Relaxed surfaces of GaSnPt (P4/nmm)

Miller indices refer to the conventional cell with roughly a = 4.4 Å, c = 6.1 Å. A slab's termination, or an adsorbate's site, needn't be the most stable one. Unless it was free, the lattice is the bulk crystal's, which may come from another functional.

A (101) slab with Sn4 beyond the crystal's formula (6 Ga, 6 Pt and 10 Sn atoms), relaxed in r2SCAN+rVV10:
22
Lattice="4.405 0 0 0 7.5222 0 0 0 26.7774" pbc="T T F"
Sn 0 2.922 7.05
Sn 2.203 5.459 7.113
Sn 2.203 1.239 8.577
Ga 0 4.874 9.103
Pt 2.203 6.099 9.752
Pt 0 2.465 9.909
Ga 2.203 3.545 10.714
Sn 0 7.442 10.669
Ga 0 2.34 12.505
Sn 2.203 6.144 12.485
Pt 2.203 3.498 13.293
Pt 0 7.46 13.485
Ga 2.203 1.096 14.272
Sn 0 4.815 14.292
Sn 2.203 3.516 16.109
Ga 0 7.413 16.063
Pt 2.203 0.971 16.868
Pt 0 4.859 17.026
Ga 2.203 6.084 17.674
Sn 0 2.197 18.2
Sn 2.203 0.514 19.728
Sn 0 5.499 19.665

A (101) slab with Pt2Sn4 beyond the crystal's formula (6 Ga, 8 Pt and 10 Sn atoms), relaxed in r2SCAN+rVV10:
24
Lattice="4.405 0 0 0 7.5222 0 0 0 26.7774" pbc="T T F"
Sn 2.203 1.239 6.991
Sn 0 4.892 6.993
Pt 2.203 6.129 7.955
Pt 0 2.488 8.123
Ga 2.203 3.622 8.904
Sn 0 7.449 8.867
Ga 0 2.341 10.714
Sn 2.203 6.116 10.666
Pt 2.203 3.474 11.486
Pt 0 7.458 11.652
Ga 2.203 1.065 12.518
Sn 0 4.83 12.513
Sn 2.203 3.549 14.265
Ga 0 7.313 14.259
Pt 2.203 0.92 15.125
Pt 0 4.904 15.291
Sn 0 2.263 16.111
Ga 2.203 6.038 16.064
Sn 2.203 0.93 17.91
Ga 0 4.757 17.874
Pt 2.203 5.89 18.655
Pt 0 2.25 18.823
Sn 2.203 3.487 19.785
Sn 0 7.14 19.786

A (101) slab with Ga2Sn6 beyond the crystal's formula (14 Ga, 12 Pt and 18 Sn atoms), relaxed in r2SCAN+rVV10:
44
Lattice="7.5222 0 0 0 8.8101 0 0 0 26.7774" pbc="T T F"
Sn 2.92 0.206 7.012
Sn 5.445 2.198 7.036
Sn 2.925 4.197 7.005
Ga 4.351 6.605 7.739
Sn 1.172 6.606 8.574
Sn 1.234 2.205 8.663
Ga 4.873 0.126 9.125
Ga 4.873 4.269 9.124
Pt 6.213 2.198 9.719
Pt 5.952 6.601 9.685
Pt 2.48 4.432 9.917
Pt 2.479 8.787 9.916
Sn 7.435 4.467 10.634
Sn 7.437 8.739 10.637
Ga 3.53 2.199 10.772
Ga 3.477 6.611 10.799
Sn 6.131 2.197 12.443
Ga 2.362 0.007 12.518
Ga 2.356 4.405 12.514
Sn 6.114 6.613 12.452
Pt 3.504 2.208 13.35
Pt 7.455 4.406 13.422
Pt 3.503 6.607 13.356
Pt 7.455 8.805 13.427
Sn 4.827 0.006 14.334
Ga 1.075 2.196 14.26
Sn 4.844 4.4 14.325
Ga 1.08 6.607 14.263
Ga 7.428 0.003 16.006
Ga 7.481 4.402 15.979
Sn 3.521 2.274 16.14
Sn 3.523 6.545 16.144
Pt 0.957 2.226 16.861
Pt 0.956 6.581 16.861
Pt 4.745 0.005 17.058
Pt 5.006 4.412 17.093
Ga 6.085 2.076 17.653
Ga 6.085 6.744 17.654
Sn 2.202 8.808 18.115
Sn 2.264 4.407 18.203
Ga 6.608 4.407 19.039
Sn 5.513 0.005 19.742
Sn 0.517 1.997 19.766
Sn 0.511 6.815 19.772

A (101) slab with Pt2Sn4 beyond the crystal's formula (10 Ga, 12 Pt and 14 Sn atoms), relaxed in r2SCAN+rVV10:
36
Lattice="7.5222 0 0 0 8.8101 0 0 0 23.2067" pbc="T T F"
Sn 1.233 2.19 6.971
Sn 4.885 4.415 6.988
Sn 1.239 6.628 6.973
Ga 4.906 0.004 7.456
Pt 6.105 2.177 7.991
Pt 6.11 6.643 7.989
Pt 2.532 0.005 8.141
Pt 2.462 4.411 8.131
Sn 7.492 0.007 8.88
Ga 3.599 2.235 8.926
Sn 7.432 4.403 8.865
Ga 3.598 6.585 8.932
Sn 6.114 2.198 10.677
Ga 2.352 4.414 10.705
Sn 6.128 6.612 10.679
Ga 2.375 8.802 10.719
Pt 3.476 2.204 11.535
Pt 3.498 6.609 11.544
Pt 7.46 4.404 11.663
Pt 7.482 8.809 11.671
Sn 4.844 0.004 12.53
Ga 1.061 2.21 12.488
Sn 4.83 4.401 12.528
Ga 1.084 6.598 12.501
Sn 3.466 2.195 14.327
Ga 7.36 4.428 14.274
Sn 3.527 6.609 14.342
Ga 7.359 8.777 14.281
Pt 0.904 2.197 15.065
Pt 0.974 6.602 15.076
Pt 4.853 0.026 15.216
Pt 4.849 4.369 15.217
Ga 6.053 2.199 15.75
Sn 2.203 0.013 16.236
Sn 2.197 4.384 16.233
Sn 6.073 6.598 16.219

A (101) slab with Sn4 beyond the crystal's formula (12 Ga, 12 Pt and 16 Sn atoms), relaxed in r2SCAN+rVV10:
40
Lattice="4.405 0 0 0 15.0443 0 0 0 30.3481" pbc="T T F"
Sn 0 0.451 8.918
Sn 2.203 3.032 9.07
Sn 2.203 6.11 10.44
Sn 2.203 13.68 10.412
Ga 0 2.316 11.022
Ga 0 9.785 11.015
Pt 2.203 10.992 11.527
Pt 2.203 3.486 11.745
Pt 0 7.368 11.654
Pt 0 14.939 11.742
Ga 2.203 8.513 12.393
Sn 0 12.384 12.362
Sn 0 4.859 12.52
Ga 2.203 0.923 12.562
Sn 2.203 11.076 14.219
Ga 0 7.268 14.268
Ga 0 14.833 14.329
Sn 2.203 3.575 14.42
Pt 2.203 8.397 14.988
Pt 2.203 0.91 15.169
Pt 0 12.411 15.179
Pt 0 4.924 15.36
Sn 0 9.746 15.928
Ga 2.203 13.533 16.019
Sn 0 2.245 16.129
Ga 2.203 6.053 16.08
Sn 2.203 8.463 17.829
Ga 0 12.398 17.786
Sn 2.203 0.937 17.986
Ga 0 4.808 17.956
Pt 0 9.835 18.603
Pt 2.203 13.426 18.606
Pt 2.203 5.953 18.695
Pt 0 2.329 18.821
Ga 2.203 3.536 19.333
Ga 2.203 11.005 19.326
Sn 0 7.211 19.908
Sn 0 14.686 19.936
Sn 0 10.289 21.278
Sn 2.203 12.87 21.43

A (101) slab with Ga2Sn2 beyond the crystal's formula (8 Ga, 6 Pt and 8 Sn atoms), relaxed in r2SCAN+rVV10:
22
Lattice="4.405 0 0 0 7.5222 0 0 0 26.7774" pbc="T T F"
Sn 0 2.7 6.983
Ga 2.203 4.413 7.675
Sn 2.203 1.126 8.629
Ga 0 4.831 9.191
Pt 2.203 6.019 9.646
Pt 0 2.449 9.936
Sn 0 7.404 10.63
Ga 2.203 3.433 10.826
Sn 2.203 6.099 12.419
Ga 0 2.354 12.532
Pt 2.203 3.507 13.374
Pt 0 7.452 13.404
Ga 2.203 1.082 14.245
Sn 0 4.859 14.359
Ga 0 0.003 15.952
Sn 2.203 3.554 16.147
Pt 2.203 0.987 16.842
Pt 0 4.939 17.131
Ga 2.203 6.127 17.586
Sn 0 2.31 18.149
Ga 0 6.545 19.103
Sn 2.203 0.736 19.794

A (101) slab with Ga2Sn8 beyond the crystal's formula (10 Ga, 8 Pt and 16 Sn atoms), relaxed in r2SCAN+rVV10:
34
Lattice="7.5222 0 0 0 8.8101 0 0 0 26.7774" pbc="T T F"
Sn 7.358 6.601 7.661
Sn 0.367 0.554 8.832
Sn 2.975 2.252 8.861
Sn 0.286 3.867 8.882
Ga 2.007 6.64 9.386
Sn 6.132 6.595 10.435
Sn 6.044 2.19 10.594
Ga 2.302 0.128 10.931
Ga 2.275 4.314 10.929
Pt 3.41 6.601 11.402
Pt 3.513 2.23 11.621
Pt 7.396 8.8 11.622
Pt 7.386 4.412 11.707
Sn 4.826 8.747 12.443
Sn 4.836 4.466 12.528
Ga 0.92 6.62 12.505
Ga 0.983 2.196 12.556
Ga 7.396 0.006 14.222
Sn 3.542 6.547 14.25
Sn 3.552 2.266 14.334
Ga 7.459 4.393 14.273
Pt 0.993 6.601 15.07
Pt 0.983 2.213 15.156
Pt 4.866 8.783 15.156
Pt 4.969 4.412 15.375
Ga 6.077 2.074 15.846
Ga 6.104 6.699 15.849
Sn 2.335 0.012 16.183
Sn 2.247 4.417 16.343
Ga 6.372 4.373 17.391
Sn 0.489 1.649 17.946
Sn 0.57 7.146 17.895
Sn 5.404 8.761 17.916
Sn 1.021 4.411 19.117

A (101) slab (8 Ga, 8 Pt and 8 Sn atoms), relaxed in r2SCAN+rVV10:
24
Lattice="4.405 0 0 0 7.5222 0 0 0 26.7774" pbc="T T F"
Sn 2.203 1.222 6.964
Ga 0 4.908 7.509
Pt 0 2.508 8.144
Pt 2.203 6.092 8.055
Ga 2.203 3.598 8.906
Sn 0 7.481 8.858
Ga 0 2.367 10.729
Sn 2.203 6.13 10.723
Pt 2.203 3.481 11.506
Pt 0 7.498 11.675
Ga 2.203 1.079 12.492
Sn 0 4.841 12.498
Sn 2.203 3.538 14.28
Ga 0 7.3 14.286
Pt 2.203 0.88 15.103
Pt 0 4.897 15.271
Ga 2.203 6.012 16.048
Sn 0 2.248 16.054
Sn 2.203 0.897 17.919
Ga 0 4.781 17.871
Pt 2.203 5.871 18.633
Pt 0 2.287 18.723
Ga 2.203 3.471 19.268
Sn 0 7.156 19.813
